Relaxed structures: P63/mmc Co(10-11) on P2/c MgWO4(010)

4 cells of Co(10-11) on 2 of MgWO4(010), with [1-210] along [001]; the film is strained by +2.7% and −0.5% in the plane and −1.2% along its normal. The learned potential PET-MAD placed the film on the substrate, for up to three pairs of terminations. DFT then relaxed up to 6 Å on each side of the interface, with the rest of the substrate held and the rest of the film rigid, and the same atoms of each slab alone.

The interface (Co56Mg16O64W16), relaxed in r2SCAN+rVV10:
152
Lattice="0.0375 4.9075 0 -9.316 0 0 0 0 48" pbc="T T F"
O -5.849 2.796 6.713
O -1.191 2.796 6.713
O -8.081 4.578 6.71
O -3.423 4.578 6.71
Mg -4.655 1.234 7.259
Mg 0.003 1.234 7.259
W -6.967 3.686 7.772
W -2.309 3.686 7.772
O -5.963 0.274 8.292
O -1.305 0.274 8.292
O -8.004 2.193 8.294
O -3.346 2.193 8.294
O -5.944 2.739 9.476
O -1.286 2.739 9.476
O -7.979 4.63 9.472
O -3.321 4.63 9.472
W -6.977 1.23 9.943
W -2.319 1.23 9.943
Mg -4.63 3.682 10.735
Mg 0.028 3.682 10.735
O -5.79 0.475 11.045
O -1.132 0.475 11.045
O -8.17 1.978 11.044
O -3.512 1.978 11.044
O -5.762 2.936 12.404
O -1.104 2.936 12.404
O -8.155 4.426 12.404
O -3.497 4.426 12.404
Mg -4.649 1.227 12.681
Mg 0.009 1.227 12.681
W -6.959 3.681 13.513
W -2.301 3.681 13.513
O -5.971 0.318 13.941
O -1.313 0.318 13.941
O -7.984 2.136 13.941
O -3.326 2.136 13.941
O -5.952 2.771 15.152
O -1.294 2.771 15.152
O -7.966 4.59 15.152
O -3.308 4.59 15.152
W -6.978 1.227 15.579
W -2.32 1.227 15.579
Mg -4.63 3.681 16.411
Mg 0.028 3.681 16.411
O -5.781 0.482 16.688
O -1.123 0.482 16.688
O -8.174 1.972 16.688
O -3.516 1.972 16.688
O -5.762 2.936 18.055
O -1.104 2.936 18.055
O -8.155 4.426 18.055
O -3.497 4.426 18.055
Mg -4.649 1.227 18.333
Mg 0.009 1.227 18.333
W -6.959 3.681 19.165
W -2.301 3.681 19.165
O -5.971 0.318 19.592
O -1.313 0.318 19.592
O -7.984 2.136 19.592
O -3.326 2.136 19.592
O -5.952 2.771 20.803
O -1.294 2.771 20.803
O -7.966 4.59 20.803
O -3.308 4.59 20.803
W -6.978 1.227 21.23
W -2.32 1.227 21.23
Mg -4.63 3.681 22.062
Mg 0.028 3.681 22.062
O -5.781 0.482 22.339
O -1.123 0.482 22.339
O -8.174 1.972 22.339
O -3.516 1.972 22.339
O -5.759 2.942 23.692
O -1.107 2.93 23.69
O -8.141 4.442 23.695
O -3.484 4.426 23.694
Mg -9.303 1.231 23.984
Mg -4.64 1.229 23.972
W -6.943 3.699 24.798
W -2.306 3.662 24.801
O -5.953 0.331 25.24
O -1.283 0.278 25.248
O -3.32 2.129 25.231
O -7.986 2.176 25.235
O -1.245 2.728 26.42
O -5.931 2.809 26.427
O -7.973 4.629 26.436
O -3.314 4.574 26.432
W -6.964 1.254 26.849
W -2.282 1.195 26.856
Mg -4.645 3.711 27.633
Mg 0.028 3.692 27.57
O -5.821 0.532 28.027
O -3.399 2.026 27.993
O -8.068 2.078 28.028
O -1.237 0.37 28.072
Co -3.464 2.541 29.911
Co -7.968 2.847 29.89
Co -1.081 4.509 30.042
Co -3.533 0.037 30.136
Co -8.166 0.35 30.071
Co -5.751 0.88 30.118
Co -0.98 2.049 30.281
Co -5.633 3.331 30.317
Co -2.309 3.384 31.81
Co -2.316 0.938 31.851
Co -6.99 1.992 31.866
Co -6.963 4.464 31.866
Co -4.522 2.019 32.043
Co -9.161 3.366 31.972
Co -9.224 0.89 32.093
Co -4.541 4.505 32.129
Co -5.929 0.827 33.691
Co -1.257 2.151 33.662
Co -5.921 3.261 33.676
Co -1.241 4.576 33.665
Co -3.482 0.856 33.991
Co -8.158 2.101 33.972
Co -3.484 3.299 33.975
Co -8.132 4.546 33.982
Co -0.268 0.858 35.539
Co -4.917 2.085 35.539
Co -0.25 3.312 35.539
Co -4.898 4.539 35.539
Co -7.083 0.858 35.849
Co -2.416 2.085 35.849
Co -7.065 3.312 35.849
Co -2.397 4.539 35.849
Co -3.894 0.858 37.401
Co -8.543 2.085 37.401
Co -3.875 3.312 37.401
Co -8.524 4.539 37.401
Co -1.393 0.858 37.711
Co -6.042 2.085 37.711
Co -1.374 3.312 37.711
Co -6.023 4.539 37.711
Co -7.52 0.858 39.263
Co -2.852 2.085 39.263
Co -7.501 3.312 39.263
Co -2.834 4.539 39.263
Co -5.019 0.858 39.573
Co -0.351 2.085 39.573
Co -5 3.312 39.573
Co -0.333 4.539 39.573
Co -1.829 0.858 41.125
Co -6.478 2.085 41.125
Co -1.811 3.312 41.125
Co -6.459 4.539 41.125
Co -8.644 0.858 41.435
Co -3.977 2.085 41.435
Co -8.626 3.312 41.435
Co -3.958 4.539 41.435

The strained slab of P63/mmc Co(10-11) alone (Co56), relaxed in r2SCAN+rVV10:
56
Lattice="0.0375 4.9075 0 -9.316 0 0 0 0 25.6" pbc="T T F"
Co -8.075 0.865 7.101
Co -3.407 2.092 7.101
Co -8.056 3.318 7.101
Co -3.389 4.545 7.101
Co -5.661 0.871 7.35
Co -0.994 2.097 7.35
Co -5.643 3.324 7.35
Co -0.975 4.551 7.35
Co -2.357 0.871 8.922
Co -7.005 2.098 8.922
Co -2.338 3.325 8.922
Co -6.987 4.552 8.922
Co -9.223 0.869 9.197
Co -4.555 2.095 9.197
Co -9.204 3.322 9.197
Co -4.537 4.549 9.197
Co -5.972 0.87 10.779
Co -1.304 2.097 10.779
Co -5.953 3.324 10.779
Co -1.286 4.551 10.779
Co -3.532 0.867 11.09
Co -8.181 2.093 11.089
Co -3.514 3.32 11.09
Co -8.162 4.547 11.09
Co -0.314 0.867 12.645
Co -4.963 2.094 12.645
Co -0.295 3.321 12.645
Co -4.944 4.548 12.645
Co -7.129 0.867 12.955
Co -2.462 2.094 12.955
Co -7.11 3.321 12.955
Co -2.443 4.548 12.955
Co -3.94 0.867 14.507
Co -8.588 2.094 14.507
Co -3.921 3.321 14.507
Co -8.569 4.548 14.507
Co -1.439 0.867 14.817
Co -6.087 2.094 14.817
Co -1.42 3.321 14.817
Co -6.069 4.548 14.817
Co -7.565 0.867 16.369
Co -2.898 2.094 16.369
Co -7.547 3.321 16.369
Co -2.879 4.548 16.369
Co -5.064 0.867 16.679
Co -0.397 2.094 16.679
Co -5.045 3.321 16.679
Co -0.378 4.548 16.679
Co -1.875 0.867 18.231
Co -6.524 2.094 18.231
Co -1.856 3.321 18.231
Co -6.505 4.548 18.231
Co -8.69 0.867 18.541
Co -4.022 2.094 18.541
Co -8.671 3.321 18.541
Co -4.004 4.548 18.541
